Relaxed point defects in ScVO4 (I41/amd)

Each is one defect in a periodic cell, named by the atoms that it adds and removes. Nearby atoms may have rearranged, and its site needn't be the most stable one. Unless it was free, the lattice is the bulk crystal's, which may come from another functional.

Fe in place of one V atom (FeO48Sc12V11, charge -3), relaxed in r2SCAN:
72
Lattice="6.781 -6.781 0 3.3905 -3.3905 9.1745 -3.3905 -10.1715 3.0582" pbc="T T T"
V 3.403 -5.082 0.757
Sc 0.006 -1.587 0.78
O 0.001 -3.722 1.243
O 3.421 -10.519 1.852
O 3.446 -6.395 1.864
O 3.447 -3.769 1.856
Sc 3.404 -8.463 2.306
V 0.03 -5.069 2.288
O -1.264 -8.456 2.657
O 5.47 -8.43 2.719
O 1.312 -1.64 2.735
O 1.345 -8.449 2.77
O -1.303 -11.871 3.415
O 1.326 -11.859 3.394
O 5.499 -11.887 3.396
O 1.359 -5.111 3.361
Sc 3.411 -11.979 3.839
V -0.005 -8.475 3.817
V 6.776 -8.475 3.83
Sc 3.504 -5.106 3.803
O 3.346 -16.513 4.119
O 3.397 -13.999 4.123
O 3.398 -9.83 4.282
O 3.403 -7.188 4.253
O -0.045 -9.799 4.905
O 6.766 -9.831 4.868
O -0.045 -7.177 4.941
O 6.767 -7.226 5
Sc 6.771 -11.884 5.343
Fe 3.402 -15.26 5.352
Sc -0.002 -11.867 5.353
V 3.373 -8.505 5.358
O 2.065 -11.917 5.795
O 4.69 -11.926 5.77
O 2.038 -5.109 5.802
O 4.685 -5.08 5.797
O 2.036 -8.49 6.417
O 4.679 -8.485 6.477
O 2.139 -15.306 6.575
O 4.654 -15.256 6.591
V 3.385 -11.882 6.888
Sc -0.106 -8.48 6.869
Sc 6.775 -8.464 6.883
V 3.367 -5.104 6.88
O -0.014 -13.191 7.303
O 6.753 -13.184 7.334
O -0.002 -10.56 7.298
O 6.738 -10.554 7.291
O 3.401 -10.533 7.938
O 3.418 -3.775 7.944
O 3.387 -6.417 7.98
O 3.397 -13.139 8.05
Sc 3.384 -15.265 8.306
V -0.006 -11.874 8.403
V 6.77 -11.855 8.41
Sc 3.384 -8.467 8.407
O 1.327 -8.458 8.837
O 8.04 -8.478 8.759
O 5.467 -15.265 8.885
O 5.439 -8.476 8.892
O 5.447 -18.666 9.47
O 1.326 -11.852 9.468
O 5.473 -11.836 9.533
O 8.104 -11.843 9.48
V 6.802 -15.231 9.941
Sc 3.378 -11.861 9.938
O 3.394 -9.761 10.34
O 3.364 -16.576 10.404
O 3.397 -13.915 10.419
O 6.795 -16.556 11.014
V 3.396 -15.25 11.476
Sc 6.779 -18.645 11.572

Fe in place of one V atom (FeO48Sc12V11, charge +2, atomic moments summing to 1 μB), loosely relaxed in r2SCAN:
72
Lattice="6.781 -6.781 0 3.3905 -3.3905 9.1745 -3.3905 -10.1715 3.0582" pbc="T T T"
V 3.425 -5.098 0.759
Sc -0.003 -1.79 0.784
O 0.004 -3.814 1.177
O 3.375 -10.558 1.84
O 3.404 -6.392 1.881
O 3.398 -3.787 1.857
Sc 3.374 -8.478 2.285
V -0.022 -5.109 2.3
O -1.359 -8.483 2.74
O 1.284 -8.466 2.735
O 5.468 -8.453 2.717
O 1.296 -1.69 2.725
O -1.308 -11.878 3.426
O 1.315 -11.87 3.43
O 5.439 -11.876 3.373
O 1.271 -5.099 3.429
Sc 3.388 -11.772 3.847
V -0.036 -8.469 3.821
V 6.772 -8.446 3.828
Sc 3.298 -5.079 3.807
O 3.39 -9.744 4.223
O 3.387 -16.534 4.35
O 3.389 -7.129 4.286
O 3.395 -13.979 4.351
O -0.008 -9.777 4.921
O 6.773 -9.764 4.917
O -0.024 -7.169 4.94
O 6.796 -7.119 4.909
Fe 3.386 -15.257 5.358
Sc -0.006 -11.867 5.355
Sc 6.778 -11.852 5.368
V 3.41 -8.452 5.354
O 4.691 -5.05 5.734
O 2.086 -11.868 5.802
O 4.691 -11.865 5.764
O 2.079 -5.059 5.823
O 2.106 -15.263 6.362
O 4.653 -15.258 6.384
O 4.728 -8.475 6.429
O 2.116 -8.482 6.479
V 3.402 -11.895 6.892
Sc 0.089 -8.467 6.864
Sc 6.79 -8.491 6.883
V 3.414 -5.078 6.887
O -0.011 -13.176 7.277
O 6.772 -13.184 7.318
O 6.78 -10.56 7.316
O -0.002 -10.548 7.288
O 3.413 -13.225 7.97
O 3.415 -10.587 7.993
O 3.433 -6.41 7.956
O 3.425 -3.801 8.043
V 0.005 -11.866 8.365
V 6.791 -11.872 8.414
Sc 3.415 -8.496 8.413
Sc 3.401 -15.261 8.567
O 5.499 -15.276 8.789
O 5.505 -8.495 8.835
O 1.327 -8.502 8.87
O 8.147 -8.483 8.86
O 5.491 -18.654 9.49
O 1.308 -11.879 9.479
O 5.485 -11.87 9.524
O 8.109 -11.872 9.498
V 6.779 -15.276 9.94
Sc 3.408 -11.878 9.936
O 3.399 -16.564 10.398
O 3.391 -13.965 10.398
O 3.387 -9.816 10.397
O 6.761 -16.559 11.087
Sc 6.786 -18.653 11.31
V 3.395 -15.265 11.517

Fe in place of one V atom (FeO128Sc32V31, charge -1, atomic moments summing to 3.8 μB), loosely relaxed in r2SCAN:
192
Lattice="-13.562 0 0 0 -13.562 0 -6.781 -6.781 12.2327" pbc="T T T"
O -11.489 -8.495 0.325
O -8.865 -8.489 0.334
O -4.712 -8.471 0.333
O -2.092 -8.452 0.328
O -11.461 -1.724 0.33
O -8.841 -1.705 0.328
O -4.687 -1.687 0.336
O -2.064 -1.681 0.321
V -10.167 -11.871 0.762
V -3.388 -11.864 0.761
Sc -13.579 -8.547 0.771
Sc -6.786 -8.483 0.768
V -10.168 -5.095 0.765
V -3.389 -5.079 0.764
Sc -6.767 -1.692 0.767
Sc -13.535 -1.624 0.772
O -13.398 -13.141 1.081
O -13.722 -10.593 1.082
O -6.776 -13.183 1.201
O -6.783 -10.554 1.204
O -13.565 -6.405 1.203
O -6.782 -6.401 1.2
O -13.555 -3.768 1.205
O -6.776 -3.774 1.202
O -10.177 -13.197 1.839
O -3.379 -10.542 1.844
O -3.349 -13.167 1.871
O -10.203 -10.572 1.877
O -10.171 -6.41 1.855
O -3.393 -6.39 1.858
O -10.162 -3.785 1.86
O -3.384 -3.765 1.856
Fe -13.558 -11.867 2.293
V -6.779 -11.87 2.303
Sc -10.184 -8.492 2.294
Sc -3.394 -8.473 2.293
V -13.558 -5.087 2.283
V -6.778 -5.088 2.293
Sc -10.166 -1.701 2.293
Sc -3.375 -1.683 2.292
O -14.889 -8.486 2.748
O -12.264 -8.514 2.71
O -8.102 -8.48 2.733
O -5.477 -8.471 2.727
O -14.859 -1.661 2.715
O -12.234 -1.687 2.743
O -8.083 -1.702 2.728
O -5.457 -1.693 2.729
O -8.097 -11.875 3.384
O -5.459 -11.865 3.382
O -14.873 -5.085 3.384
O -12.244 -5.091 3.384
O -8.091 -5.091 3.386
O -5.464 -5.085 3.385
O -12.285 -12.033 3.505
O -14.833 -11.707 3.505
V -13.557 -15.261 3.825
V -6.771 -15.26 3.822
Sc -10.239 -11.889 3.816
Sc -3.316 -11.845 3.814
V -13.563 -8.477 3.825
V -6.787 -8.477 3.823
Sc -10.174 -5.097 3.82
Sc -3.382 -5.077 3.819
O -10.144 -13.965 4.258
O -3.373 -13.936 4.262
O -10.188 -9.799 4.265
O -3.416 -9.771 4.259
O -10.181 -7.176 4.253
O -3.397 -7.151 4.256
O -10.163 -3.022 4.256
O -3.379 -2.998 4.251
O -6.776 -13.95 4.917
O -6.78 -9.788 4.917
O -13.553 -7.153 4.905
O -6.783 -7.163 4.914
O -13.564 -3.025 4.903
O -6.773 -3.013 4.912
O -13.591 -13.99 4.96
O -13.527 -9.75 4.958
Sc -13.56 -11.869 5.285
Sc -6.78 -11.869 5.343
Sc -13.56 -5.088 5.347
V -10.162 -15.273 5.352
V -3.385 -15.251 5.351
V -10.172 -8.484 5.353
V -3.395 -8.463 5.351
Sc -6.779 -5.087 5.359
O -15.646 -11.876 5.825
O -11.476 -11.861 5.828
O -8.85 -11.871 5.788
O -4.711 -11.865 5.792
O -15.639 -5.084 5.782
O -11.481 -5.09 5.786
O -8.859 -5.093 5.782
O -4.699 -5.081 5.784
O -11.476 -15.264 6.447
O -8.851 -15.269 6.445
O -4.702 -15.254 6.438
O -15.642 -8.472 6.445
O -8.854 -8.482 6.439
O -4.705 -8.468 6.446
O -15.645 -15.266 6.456
O -11.473 -8.47 6.459
Sc -13.562 -15.254 6.878
Sc -6.777 -15.262 6.882
V -16.969 -11.869 6.89
V -10.152 -11.869 6.89
Sc -13.557 -8.482 6.878
Sc -6.779 -8.473 6.883
V -16.949 -5.085 6.88
V -10.169 -5.089 6.881
O -13.56 -17.336 7.317
O -6.78 -17.336 7.31
O -13.559 -13.19 7.335
O -6.78 -13.178 7.313
O -6.78 -10.556 7.314
O -13.563 -10.545 7.337
O -13.56 -6.4 7.315
O -6.779 -6.398 7.31
O -16.947 -17.334 7.971
O -10.17 -17.337 7.972
O -16.962 -13.182 7.988
O -10.155 -13.184 7.985
O -16.961 -10.553 7.985
O -10.156 -10.555 7.989
O -16.946 -6.399 7.971
O -10.169 -6.403 7.97
Sc -16.954 -15.255 8.409
Sc -10.168 -15.257 8.411
V -13.559 -11.868 8.407
V -6.778 -11.867 8.41
Sc -16.951 -8.479 8.409
Sc -10.165 -8.481 8.41
V -13.559 -5.087 8.41
V -6.778 -5.086 8.413
O -12.248 -15.261 8.847
O -8.094 -15.244 8.836
O -5.464 -15.244 8.829
O -14.872 -8.474 8.849
O -12.244 -8.476 8.848
O -8.092 -8.489 8.833
O -5.463 -8.488 8.833
O -14.875 -15.26 8.85
O -14.871 -18.65 9.504
O -5.454 -18.65 9.483
O -12.245 -18.65 9.503
O -8.099 -18.647 9.484
O -14.871 -11.869 9.51
O -12.246 -11.869 9.509
O -8.088 -11.868 9.507
O -5.467 -11.867 9.505
Sc -16.953 -18.645 9.942
Sc -10.163 -18.65 9.941
V -13.561 -15.26 9.939
V -6.777 -15.239 9.929
Sc -16.946 -11.868 9.938
Sc -10.172 -11.866 9.937
V -13.557 -8.477 9.938
V -6.777 -8.495 9.93
O -16.942 -16.561 10.361
O -10.175 -16.564 10.373
O -16.955 -13.943 10.383
O -10.179 -13.94 10.376
O -16.941 -9.794 10.373
O -10.165 -9.791 10.38
O -16.945 -7.168 10.375
O -10.176 -7.171 10.363
O -13.56 -16.571 11.035
O -6.768 -16.563 10.992
O -13.564 -13.949 11.037
O -6.779 -13.937 11.03
O -13.551 -9.789 11.036
O -6.772 -9.798 11.029
O -13.554 -7.167 11.036
O -6.783 -7.171 10.994
Sc -13.559 -18.65 11.473
Sc -6.778 -18.648 11.534
V -16.955 -15.261 11.468
V -10.183 -15.251 11.469
Sc -13.56 -11.869 11.461
Sc -6.779 -11.867 11.477
V -16.934 -8.483 11.468
V -10.16 -8.474 11.467
O -11.495 -18.653 11.917
O -8.899 -18.677 11.858
O -18.22 -18.613 11.862
O -15.624 -18.642 11.914
O -18.26 -11.869 11.904
O -15.636 -11.872 11.905
O -11.485 -11.863 11.907
O -8.86 -11.865 11.901

Fe in place of one V atom (FeO128Sc32V31, charge +1, atomic moments summing to 1.8 μB), relaxed in r2SCAN:
192
Lattice="-13.562 0 0 0 -13.562 0 -6.781 -6.781 12.2327" pbc="T T T"
O -11.492 -8.479 0.338
O -8.867 -8.478 0.33
O -4.696 -8.477 0.331
O -2.071 -8.479 0.337
O -11.493 -1.691 0.339
O -8.867 -1.692 0.329
O -4.697 -1.691 0.331
O -2.071 -1.692 0.335
V -10.189 -11.865 0.758
V -3.375 -11.865 0.756
Sc -6.782 -8.468 0.76
Sc -13.562 -8.421 0.793
V -10.18 -5.084 0.768
V -3.388 -5.085 0.768
Sc -13.563 -1.751 0.791
Sc -6.782 -1.698 0.76
O -6.783 -13.174 1.193
O -13.566 -13.134 1.241
O -13.562 -10.604 1.234
O -6.783 -10.553 1.193
O -13.566 -6.393 1.202
O -6.785 -6.394 1.199
O -13.566 -3.778 1.203
O -6.785 -3.772 1.2
O -10.183 -13.171 1.861
O -3.377 -13.17 1.861
O -10.186 -10.561 1.867
O -3.379 -10.561 1.863
O -10.179 -6.397 1.863
O -3.385 -6.397 1.863
O -10.179 -3.773 1.865
O -3.386 -3.773 1.864
Fe -13.563 -11.867 2.292
V -6.781 -11.864 2.279
Sc -10.171 -8.472 2.294
Sc -3.396 -8.472 2.294
V -13.565 -5.086 2.309
V -6.784 -5.083 2.294
Sc -10.171 -1.698 2.294
Sc -3.397 -1.697 2.293
O -14.87 -8.492 2.728
O -12.262 -8.489 2.722
O -8.095 -8.48 2.726
O -5.471 -8.479 2.724
O -14.871 -1.68 2.726
O -12.261 -1.681 2.724
O -8.096 -1.687 2.726
O -5.472 -1.686 2.723
O -14.831 -11.862 3.341
O -12.297 -11.868 3.345
O -8.088 -11.865 3.386
O -5.474 -11.865 3.385
O -14.874 -5.086 3.396
O -12.254 -5.086 3.394
O -8.094 -5.084 3.39
O -5.471 -5.084 3.387
V -13.565 -15.239 3.83
V -6.783 -15.25 3.82
Sc -10.116 -11.863 3.796
Sc -3.447 -11.864 3.796
V -13.564 -8.493 3.832
V -6.782 -8.479 3.821
Sc -10.169 -5.083 3.828
Sc -3.398 -5.083 3.828
O -10.179 -13.934 4.25
O -3.391 -13.934 4.252
O -10.177 -9.793 4.252
O -3.391 -9.793 4.25
O -10.178 -7.168 4.259
O -3.391 -7.168 4.26
O -10.177 -2.998 4.257
O -3.391 -2.998 4.257
O -13.563 -13.918 4.915
O -6.782 -13.939 4.917
O -13.56 -9.815 4.916
O -6.781 -9.79 4.917
O -13.562 -7.175 4.916
O -6.781 -7.166 4.914
O -13.564 -2.995 4.915
O -6.782 -3.001 4.912
Sc -6.784 -5.083 5.339
V -10.175 -15.246 5.351
V -3.392 -15.247 5.351
Sc -13.562 -11.866 5.437
Sc -6.782 -11.864 5.361
V -10.174 -8.481 5.352
V -3.391 -8.482 5.352
Sc -13.565 -5.084 5.358
O -15.644 -11.863 5.732
O -11.482 -11.863 5.735
O -8.864 -11.863 5.778
O -4.7 -11.863 5.78
O -15.643 -5.083 5.786
O -11.487 -5.083 5.787
O -8.863 -5.083 5.784
O -4.705 -5.083 5.786
O -8.863 -15.251 6.447
O -4.701 -15.251 6.45
O -15.639 -15.249 6.442
O -11.488 -15.249 6.444
O -15.638 -8.481 6.442
O -11.486 -8.48 6.445
O -8.862 -8.478 6.448
O -4.701 -8.478 6.451
Sc -13.564 -15.258 6.889
Sc -6.782 -15.25 6.88
V -16.941 -11.863 6.864
V -10.184 -11.863 6.865
Sc -13.562 -8.472 6.89
Sc -6.781 -8.478 6.881
V -16.955 -5.083 6.88
V -10.173 -5.083 6.88
O -13.565 -17.336 7.313
O -6.784 -17.331 7.305
O -13.564 -13.17 7.321
O -6.783 -13.175 7.316
O -13.565 -10.561 7.324
O -6.783 -10.551 7.317
O -13.565 -6.393 7.312
O -6.783 -6.396 7.304
O -16.954 -17.335 7.978
O -10.172 -17.334 7.977
O -16.943 -13.172 7.96
O -10.181 -13.172 7.96
O -16.943 -10.556 7.962
O -10.181 -10.556 7.962
O -16.953 -6.395 7.976
O -10.172 -6.395 7.976
Sc -16.955 -15.255 8.41
Sc -10.174 -15.255 8.41
V -13.564 -11.866 8.432
V -6.782 -11.864 8.41
Sc -16.954 -8.474 8.411
Sc -10.174 -8.473 8.411
V -13.564 -5.084 8.41
V -6.781 -5.083 8.389
O -14.876 -15.254 8.845
O -12.253 -15.254 8.843
O -14.875 -8.474 8.845
O -12.253 -8.474 8.844
O -8.092 -15.264 8.859
O -5.476 -15.263 8.859
O -8.091 -8.464 8.861
O -5.476 -8.464 8.859
O -14.873 -18.647 9.509
O -12.253 -18.646 9.507
O -8.086 -18.646 9.499
O -5.477 -18.646 9.499
O -14.877 -11.866 9.518
O -12.25 -11.866 9.516
O -8.094 -11.865 9.505
O -5.47 -11.865 9.504
Sc -16.951 -18.646 9.932
Sc -10.174 -18.646 9.932
V -13.564 -15.255 9.941
Sc -16.959 -11.865 9.94
Sc -10.168 -11.865 9.94
V -13.564 -8.475 9.942
V -6.783 -15.267 9.956
V -6.783 -8.462 9.957
O -16.961 -16.569 10.378
O -10.168 -16.569 10.377
O -16.959 -13.945 10.373
O -10.169 -13.945 10.373
O -16.96 -9.784 10.372
O -10.17 -9.784 10.371
O -16.961 -7.159 10.379
O -10.168 -7.16 10.378
O -13.562 -16.568 11.033
O -13.563 -13.944 11.037
O -6.782 -13.947 11.043
O -13.563 -9.787 11.035
O -6.781 -9.784 11.042
O -13.563 -7.162 11.035
O -6.781 -16.566 11.084
O -6.781 -7.166 11.088
Sc -6.782 -18.645 11.389
Sc -13.564 -18.646 11.462
V -16.962 -15.256 11.47
V -10.164 -15.256 11.469
Sc -13.565 -11.865 11.483
Sc -6.784 -11.866 11.459
V -16.962 -8.474 11.47
V -10.165 -8.474 11.469
O -18.291 -18.647 11.907
O -15.653 -18.643 11.905
O -11.475 -18.646 11.905
O -8.837 -18.645 11.903
O -18.273 -11.865 11.905
O -15.649 -11.865 11.908
O -11.483 -11.865 11.909
O -8.859 -11.865 11.902

Fe in place of one V atom (FeO128Sc32V31, charge -2, atomic moments summing to 4.8 μB), loosely relaxed in r2SCAN:
192
Lattice="-13.562 0 0 0 -13.562 0 -6.781 -6.781 12.2327" pbc="T T T"
O -11.47 -8.475 0.328
O -8.852 -8.483 0.334
O -4.712 -8.475 0.342
O -2.091 -8.461 0.327
O -11.477 -1.709 0.331
O -8.857 -1.695 0.333
O -4.713 -1.684 0.347
O -2.094 -1.695 0.317
Sc -13.561 -8.58 0.744
Sc -13.569 -1.601 0.747
V -10.168 -11.868 0.767
V -3.397 -11.863 0.769
Sc -6.784 -8.489 0.775
V -10.173 -5.088 0.77
V -3.395 -5.08 0.772
Sc -6.788 -1.694 0.772
O -13.56 -13.205 1.032
O -13.57 -10.535 1.042
O -6.788 -13.189 1.198
O -6.789 -10.553 1.21
O -13.571 -6.404 1.202
O -6.791 -6.404 1.206
O -13.57 -3.775 1.212
O -6.793 -3.775 1.216
O -10.19 -13.193 1.842
O -3.372 -13.18 1.859
O -10.184 -10.556 1.864
O -3.372 -10.543 1.852
O -10.17 -6.404 1.857
O -3.39 -6.396 1.861
O -10.171 -3.776 1.864
O -3.386 -3.767 1.863
Fe -13.561 -11.875 2.295
V -6.784 -11.876 2.307
Sc -10.186 -8.488 2.296
Sc -3.389 -8.481 2.298
V -13.566 -5.093 2.288
V -6.785 -5.093 2.301
Sc -10.182 -1.69 2.297
Sc -3.386 -1.682 2.299
O -14.89 -8.496 2.749
O -12.253 -8.494 2.735
O -8.103 -8.476 2.735
O -5.475 -8.474 2.733
O -14.88 -1.683 2.73
O -8.098 -1.702 2.731
O -5.47 -1.703 2.74
O -12.244 -1.682 2.751
O -8.095 -11.877 3.393
O -5.468 -11.876 3.385
O -14.88 -5.094 3.395
O -12.246 -5.094 3.388
O -8.098 -5.094 3.394
O -5.467 -5.09 3.386
O -14.897 -11.87 3.552
O -12.228 -11.876 3.553
V -13.568 -15.268 3.827
V -6.787 -15.266 3.826
Sc -10.273 -11.865 3.849
Sc -3.289 -11.872 3.848
V -13.567 -8.477 3.827
V -6.788 -8.477 3.824
Sc -10.184 -5.086 3.821
Sc -3.381 -5.089 3.822
O -10.163 -13.958 4.265
O -3.398 -13.963 4.267
O -10.173 -9.774 4.269
O -3.409 -9.78 4.269
O -10.181 -7.156 4.257
O -3.396 -7.16 4.256
O -10.175 -3.016 4.26
O -3.39 -3.019 4.262
O -6.786 -13.957 4.922
O -6.785 -9.787 4.918
O -13.565 -7.154 4.911
O -6.786 -7.164 4.916
O -13.569 -3.029 4.907
O -6.786 -3.018 4.917
O -13.573 -14 4.971
O -13.561 -9.745 4.969
Sc -13.566 -11.872 5.233
Sc -6.787 -11.872 5.34
Sc -13.565 -5.091 5.342
V -10.177 -15.266 5.356
V -3.391 -15.271 5.358
V -10.179 -8.464 5.356
V -3.394 -8.469 5.355
Sc -6.784 -5.09 5.369
O -8.853 -11.866 5.801
O -4.721 -11.872 5.801
O -15.642 -5.091 5.791
O -11.489 -5.084 5.79
O -8.864 -5.086 5.786
O -4.705 -5.09 5.787
O -15.646 -11.869 5.885
O -11.489 -11.866 5.89
O -8.86 -15.265 6.44
O -4.711 -15.267 6.44
O -8.859 -8.468 6.437
O -4.71 -8.469 6.442
O -15.65 -15.267 6.465
O -11.483 -15.262 6.46
O -15.649 -8.474 6.458
O -11.482 -8.467 6.464
Sc -13.566 -15.251 6.88
Sc -6.785 -15.262 6.885
V -16.986 -11.869 6.912
V -10.149 -11.866 6.916
Sc -13.566 -8.486 6.877
Sc -6.785 -8.479 6.885
V -16.956 -5.09 6.884
V -10.175 -5.083 6.883
O -13.564 -17.336 7.32
O -6.782 -17.34 7.309
O -6.784 -13.182 7.32
O -6.783 -10.559 7.316
O -13.562 -6.402 7.324
O -6.785 -6.401 7.312
O -13.564 -13.2 7.358
O -13.567 -10.537 7.355
O -16.951 -17.336 7.971
O -10.178 -17.333 7.975
O -16.978 -13.186 8.008
O -10.158 -13.184 8.009
O -16.98 -10.551 8.007
O -10.159 -10.55 8.013
O -16.95 -6.403 7.972
O -10.178 -6.4 7.967
Sc -16.957 -15.257 8.414
Sc -10.174 -15.255 8.415
V -13.566 -11.866 8.414
V -6.785 -11.868 8.413
Sc -16.963 -8.481 8.414
Sc -10.178 -8.478 8.412
V -13.562 -5.086 8.415
V -6.783 -5.088 8.417
O -8.103 -15.237 8.821
O -5.466 -15.238 8.818
O -8.108 -8.508 8.82
O -5.472 -8.503 8.818
O -14.88 -15.262 8.861
O -12.252 -15.262 8.857
O -14.886 -8.478 8.859
O -12.258 -8.48 8.856
O -14.877 -18.643 9.505
O -12.25 -18.641 9.51
O -8.115 -18.642 9.472
O -5.451 -18.647 9.474
O -14.879 -11.861 9.516
O -12.259 -11.861 9.528
O -8.101 -11.863 9.501
O -5.474 -11.864 9.511
V -13.565 -15.256 9.947
V -6.783 -15.228 9.913
Sc -16.956 -11.865 9.943
Sc -10.182 -11.862 9.942
V -13.571 -8.478 9.945
V -6.789 -8.507 9.914
Sc -16.962 -18.646 9.95
Sc -10.164 -18.641 9.952
O -16.948 -16.561 10.361
O -10.181 -16.557 10.369
O -16.949 -13.939 10.39
O -10.187 -13.934 10.393
O -16.954 -9.791 10.387
O -10.193 -9.789 10.393
O -16.957 -7.168 10.369
O -10.191 -7.166 10.361
O -6.781 -16.568 10.941
O -6.79 -7.157 10.922
O -13.562 -16.569 11.042
O -13.564 -13.943 11.041
O -6.781 -13.93 11.023
O -6.784 -9.797 11.039
O -13.564 -7.153 11.02
O -13.567 -9.776 11.061
Sc -13.566 -18.645 11.486
V -16.943 -15.259 11.47
V -10.184 -15.253 11.475
Sc -13.567 -11.863 11.463
Sc -6.786 -11.866 11.486
V -16.951 -8.475 11.473
V -10.191 -8.468 11.472
Sc -6.784 -18.646 11.59
O -18.218 -18.638 11.859
O -15.629 -18.646 11.914
O -11.508 -18.645 11.931
O -8.915 -18.647 11.853
O -18.265 -11.867 11.91
O -15.64 -11.865 11.911
O -11.502 -11.86 11.933
O -8.875 -11.863 11.896

Fe in place of one V atom (FeO128Sc32V31, atomic moments summing to 2.8 μB), loosely relaxed in r2SCAN:
192
Lattice="-13.562 0 0 0 -13.562 0 -6.781 -6.781 12.2327" pbc="T T T"
O -11.483 -8.484 0.331
O -8.859 -8.484 0.331
O -4.696 -8.482 0.333
O -2.072 -8.48 0.331
O -11.486 -1.694 0.335
O -8.86 -1.694 0.33
O -4.697 -1.69 0.334
O -2.074 -1.691 0.329
V -10.177 -11.867 0.756
V -3.382 -11.867 0.754
Sc -13.557 -8.485 0.78
Sc -6.778 -8.477 0.764
V -10.173 -5.087 0.765
V -3.389 -5.085 0.765
Sc -13.562 -1.684 0.781
Sc -6.779 -1.696 0.764
O -13.565 -13.1 1.118
O -13.57 -10.629 1.121
O -6.782 -13.18 1.199
O -6.782 -10.554 1.201
O -13.564 -6.4 1.202
O -6.783 -6.398 1.199
O -13.563 -3.769 1.205
O -6.782 -3.774 1.2
O -10.196 -13.177 1.856
O -3.358 -13.17 1.867
O -10.196 -10.566 1.874
O -3.359 -10.561 1.862
O -10.174 -6.4 1.859
O -3.386 -6.398 1.86
O -10.173 -3.775 1.861
O -3.385 -3.774 1.861
Fe -13.56 -11.866 2.294
V -6.78 -11.868 2.293
Sc -10.175 -8.48 2.294
Sc -3.39 -8.478 2.293
V -13.562 -5.086 2.295
V -6.781 -5.087 2.294
Sc -10.173 -1.695 2.294
Sc -3.388 -1.693 2.293
O -14.874 -8.502 2.733
O -12.263 -8.504 2.712
O -8.095 -8.479 2.729
O -5.47 -8.479 2.726
O -14.867 -1.666 2.723
O -12.257 -1.665 2.724
O -8.094 -1.692 2.728
O -5.469 -1.691 2.726
O -8.094 -11.869 3.386
O -5.464 -11.868 3.382
O -14.874 -5.088 3.388
O -12.248 -5.088 3.386
O -8.093 -5.088 3.388
O -5.468 -5.087 3.386
O -14.795 -11.871 3.469
O -12.323 -11.876 3.467
V -13.563 -15.252 3.833
V -6.78 -15.256 3.822
Sc -10.179 -11.864 3.809
Sc -3.378 -11.869 3.806
V -13.562 -8.484 3.831
V -6.781 -8.478 3.822
Sc -10.171 -5.086 3.824
Sc -3.39 -5.087 3.824
O -10.176 -13.941 4.254
O -3.388 -13.943 4.258
O -10.18 -9.79 4.258
O -3.39 -9.793 4.254
O -10.18 -7.168 4.256
O -3.39 -7.168 4.257
O -10.177 -3.004 4.255
O -3.387 -3.005 4.255
O -13.564 -13.964 4.946
O -6.779 -13.945 4.917
O -13.555 -9.775 4.941
O -6.78 -9.79 4.916
O -13.558 -7.161 4.91
O -6.78 -7.166 4.915
O -13.562 -3.017 4.906
O -6.779 -3.007 4.913
V -10.173 -15.254 5.351
V -3.39 -15.256 5.352
Sc -13.561 -11.87 5.354
Sc -6.781 -11.867 5.355
V -10.173 -8.478 5.355
V -3.39 -8.481 5.351
Sc -13.563 -5.088 5.351
Sc -6.781 -5.086 5.352
O -15.646 -11.866 5.788
O -11.478 -11.866 5.793
O -8.858 -11.865 5.78
O -4.706 -11.867 5.783
O -15.641 -5.086 5.783
O -11.484 -5.085 5.786
O -8.861 -5.085 5.782
O -4.702 -5.085 5.785
O -15.642 -15.262 6.448
O -11.48 -15.26 6.449
O -8.859 -15.257 6.442
O -4.702 -15.258 6.445
O -15.641 -8.476 6.447
O -8.858 -8.476 6.444
O -4.701 -8.479 6.445
O -11.48 -8.474 6.452
Sc -13.561 -15.256 6.878
Sc -6.78 -15.257 6.881
V -16.959 -11.867 6.879
V -10.164 -11.867 6.881
Sc -13.561 -8.48 6.881
Sc -6.78 -8.475 6.882
V -16.952 -5.087 6.879
V -10.171 -5.085 6.879
O -13.563 -17.337 7.315
O -6.782 -17.334 7.309
O -13.564 -13.18 7.327
O -6.782 -13.178 7.315
O -13.565 -10.554 7.328
O -6.782 -10.554 7.317
O -13.564 -6.398 7.314
O -6.782 -6.398 7.309
O -16.948 -17.338 7.975
O -10.172 -17.337 7.976
O -16.955 -13.179 7.975
O -10.165 -13.179 7.977
O -16.955 -10.556 7.977
O -10.165 -10.555 7.978
O -16.948 -6.398 7.974
O -10.172 -6.397 7.974
Sc -16.953 -15.256 8.409
Sc -10.17 -15.256 8.411
V -13.562 -11.868 8.416
V -6.781 -11.866 8.41
Sc -16.954 -8.479 8.41
Sc -10.17 -8.478 8.411
V -13.562 -5.087 8.41
V -6.78 -5.085 8.404
O -14.872 -15.26 8.846
O -12.251 -15.259 8.843
O -8.092 -15.251 8.844
O -5.468 -15.251 8.842
O -14.874 -8.474 8.847
O -12.251 -8.474 8.845
O -8.092 -8.479 8.845
O -5.469 -8.479 8.843
O -14.873 -18.65 9.507
O -12.249 -18.649 9.505
O -8.093 -18.648 9.494
O -5.466 -18.649 9.493
O -14.874 -11.868 9.513
O -12.248 -11.868 9.51
O -8.092 -11.868 9.506
O -5.467 -11.867 9.503
Sc -16.954 -18.647 9.941
Sc -10.168 -18.648 9.941
V -13.56 -15.258 9.941
V -6.779 -15.249 9.939
Sc -16.951 -11.866 9.939
Sc -10.171 -11.867 9.939
V -13.561 -8.477 9.941
V -6.78 -8.482 9.941
O -16.949 -16.566 10.369
O -10.174 -16.566 10.371
O -16.953 -13.944 10.377
O -10.171 -13.944 10.378
O -16.955 -9.787 10.377
O -10.172 -9.788 10.376
O -16.952 -7.166 10.374
O -10.175 -7.166 10.371
O -13.559 -16.571 11.035
O -6.777 -16.563 11.028
O -13.56 -13.948 11.038
O -6.776 -13.943 11.039
O -13.56 -9.788 11.036
O -6.778 -9.791 11.038
O -13.56 -7.165 11.036
O -6.776 -7.169 11.031
Sc -13.562 -18.649 11.47
Sc -6.782 -18.646 11.466
V -16.951 -15.258 11.467
V -10.165 -15.259 11.469
Sc -13.563 -11.868 11.468
Sc -6.782 -11.866 11.465
V -16.955 -8.475 11.47
V -10.168 -8.475 11.467
O -18.25 -18.64 11.88
O -15.635 -18.644 11.91
O -11.491 -18.648 11.914
O -8.876 -18.648 11.874
O -18.266 -11.866 11.905
O -15.642 -11.867 11.905
O -11.484 -11.866 11.908
O -8.859 -11.866 11.903
